Relaxed point defects in TeSe3Mg4 (R-3m)

Each is one defect in a periodic cell, named by the atoms that it adds and removes. Nearby atoms may have rearranged, and its site needn't be the most stable one. Unless it was free, the lattice is the bulk crystal's, which may come from another functional.

One interstitial H atom (HMg28Se21Te7, charge -1), loosely relaxed in r2SCAN+rVV10:
57
Lattice="-9.8559 3.4142 0 -1.9712 10.2425 0 -1.9712 -1.1381 -12.8833" pbc="T T T"
Te -7.946 2.296 -12.87
Te -5.892 5.721 -12.875
Te -7.872 9.091 -12.86
Te -11.847 9.158 -12.845
Mg -6.009 1.148 -11.122
Mg -3.934 4.428 -11.109
Mg -7.813 4.653 -11.115
Mg -9.868 7.977 -11.104
Mg -11.765 4.326 -10.999
Mg -5.665 8.062 -10.975
Mg -12.078 11.513 -10.963
H -3.759 8.99 -10.163
Se -4.09 0.109 -9.553
Se -11.79 6.769 -9.561
Se -7.84 6.946 -9.568
Se -9.972 10.272 -9.573
Se -5.928 3.354 -9.545
Se -9.598 3.662 -9.506
Se -4.035 6.452 -9.486
Mg -3.91 9.076 -8.26
Mg -7.867 2.27 -8.013
Mg -3.93 2.307 -8.009
Mg -5.989 5.635 -7.989
Mg -9.803 5.774 -7.998
Mg -11.843 9.044 -8.018
Mg -7.915 9.145 -8.023
Se -1.971 1.114 -6.481
Se -9.855 7.993 -6.451
Se -5.905 7.975 -6.482
Se -11.864 11.402 -6.507
Se -3.933 4.51 -6.394
Se -7.86 4.571 -6.398
Se -7.899 11.378 -6.432
Mg -9.884 3.412 -4.916
Mg -5.911 3.411 -4.871
Mg -1.976 3.388 -4.903
Mg -3.954 6.848 -4.936
Mg -7.864 6.86 -4.89
Mg -5.907 10.224 -4.927
Mg -9.862 10.262 -4.899
Se -7.889 2.271 -3.359
Se -9.864 5.718 -3.374
Se -3.96 9.094 -3.367
Se -3.952 2.268 -3.322
Se -5.901 5.702 -3.326
Se -1.97 5.704 -3.345
Se -7.884 9.113 -3.322
Mg -2.019 1.147 -1.826
Mg -7.877 4.591 -1.823
Mg -1.961 7.943 -1.816
Mg -9.874 7.999 -1.757
Mg -3.949 4.558 -1.726
Mg -5.922 7.963 -1.748
Mg -7.873 11.376 -1.726
Te -9.886 3.436 -0.182
Te -1.969 3.391 -0.006
Te -7.919 6.838 -0.002

One interstitial H atom (HMg64Se48Te16, charge +1), relaxed in r2SCAN+rVV10:
129
Lattice="-15.7694 0 0 -7.8847 -13.6567 0 -7.8847 4.5522 12.8833" pbc="T T T"
Te -23.634 -13.633 0.003
Te -5.952 -10.309 0.001
Te -13.805 -10.246 -0.001
Te -9.858 -10.244 0.012
Te -11.827 -6.818 0.001
Te -7.869 -6.834 0.007
Te -3.925 -6.797 -0.001
Te -9.856 -3.42 0.001
Te -5.909 -3.41 0.009
H -0.926 -1.6 0
Te -3.899 -0.012 0.019
Mg -19.708 -11.382 1.783
Mg -15.778 -11.376 1.78
Mg -11.845 -11.367 1.783
Mg -21.678 -7.974 1.776
Mg -17.736 -7.965 1.781
Mg -13.796 -7.967 1.777
Mg -9.859 -7.952 1.782
Mg -19.761 -4.56 1.837
Mg -15.757 -4.57 1.795
Mg -7.89 -4.554 1.782
Mg -11.831 -4.547 1.775
Mg -13.754 -1.137 1.811
Mg -9.849 -1.14 1.775
Mg -5.926 -1.131 1.781
Mg -23.692 -11.309 1.877
Mg -17.839 -1.11 1.942
Se -23.655 -9.081 3.35
Se -19.717 -9.102 3.322
Se -15.771 -9.099 3.325
Se -11.827 -9.098 3.331
Se -21.695 -5.697 3.341
Se -17.747 -5.679 3.328
Se -13.802 -5.678 3.324
Se -9.86 -5.685 3.332
Se -15.792 -2.255 3.301
Se -11.832 -2.278 3.327
Se -7.888 -2.278 3.329
Se -13.811 1.143 3.331
Se -9.863 1.136 3.325
Se -5.915 1.138 3.331
Se -19.741 -2.287 3.362
Se -17.75 1.157 3.356
Mg -25.63 -10.22 4.907
Mg -21.677 -10.234 4.898
Mg -17.739 -10.243 4.881
Mg -13.8 -10.237 4.882
Mg -23.659 -6.819 4.896
Mg -19.716 -6.832 4.892
Mg -15.769 -6.829 4.887
Mg -11.828 -6.823 4.882
Mg -21.706 -3.425 4.905
Mg -17.739 -3.419 4.905
Mg -13.796 -3.413 4.892
Mg -9.856 -3.413 4.884
Mg -19.733 0.011 4.917
Mg -15.764 0.003 4.906
Mg -11.826 0.002 4.891
Mg -7.89 -0.002 4.882
Se -23.651 -11.376 6.445
Se -19.708 -11.377 6.446
Se -11.823 -11.374 6.442
Se -21.683 -7.964 6.448
Se -17.743 -7.968 6.442
Se -13.795 -7.961 6.438
Se -9.852 -7.96 6.441
Se -19.713 -4.556 6.445
Se -11.825 -4.55 6.435
Se -7.888 -4.557 6.442
Se -15.767 -4.547 6.438
Se -17.742 -1.136 6.443
Se -13.799 -1.14 6.441
Se -9.859 -1.141 6.438
Se -5.918 -1.145 6.442
Se -7.883 2.274 6.44
Mg -23.649 -9.102 8.001
Mg -19.712 -9.102 7.991
Mg -15.771 -9.098 7.976
Mg -11.805 -9.097 7.977
Mg -21.682 -5.69 7.999
Mg -17.74 -5.688 7.992
Mg -13.793 -5.681 7.985
Mg -9.845 -5.69 7.987
Mg -19.71 -2.28 8.001
Mg -15.771 -2.274 8.002
Mg -11.828 -2.281 7.991
Mg -7.884 -2.301 7.979
Mg -17.734 1.141 8.002
Mg -13.798 1.139 7.996
Mg -9.861 1.136 7.979
Mg -5.894 1.125 7.966
Se -13.778 -10.24 9.526
Se -11.805 -6.817 9.534
Se -9.857 -3.427 9.542
Se -7.879 -0.03 9.522
Se -17.711 -10.251 9.583
Se -25.619 -10.238 9.553
Se -21.671 -10.238 9.56
Se -23.647 -6.829 9.552
Se -19.71 -6.833 9.555
Se -15.759 -6.836 9.552
Se -21.683 -3.418 9.554
Se -17.739 -3.419 9.557
Se -13.793 -3.417 9.561
Se -19.711 0.001 9.552
Se -15.763 0.002 9.558
Se -11.814 0.001 9.555
Mg -7.811 2.204 10.942
Mg -13.718 -7.961 11.005
Mg -9.838 -1.183 11.046
Mg -25.61 -7.962 11.102
Mg -21.676 -7.966 11.109
Mg -17.759 -7.929 11.074
Mg -23.654 -4.557 11.1
Mg -11.837 -4.552 11.107
Mg -19.717 -4.547 11.108
Mg -15.773 -4.549 11.101
Mg -21.67 -1.144 11.102
Mg -17.732 -1.142 11.103
Mg -13.8 -1.133 11.101
Mg -19.692 2.269 11.099
Mg -15.771 2.278 11.106
Mg -11.851 2.279 11.087
Te -27.597 -9.105 12.87
Te -23.645 -9.1 12.881
Te -25.639 -5.681 12.876
Te -23.654 -2.268 12.874
Te -21.714 1.17 12.864
Te -9.851 1.156 12.882
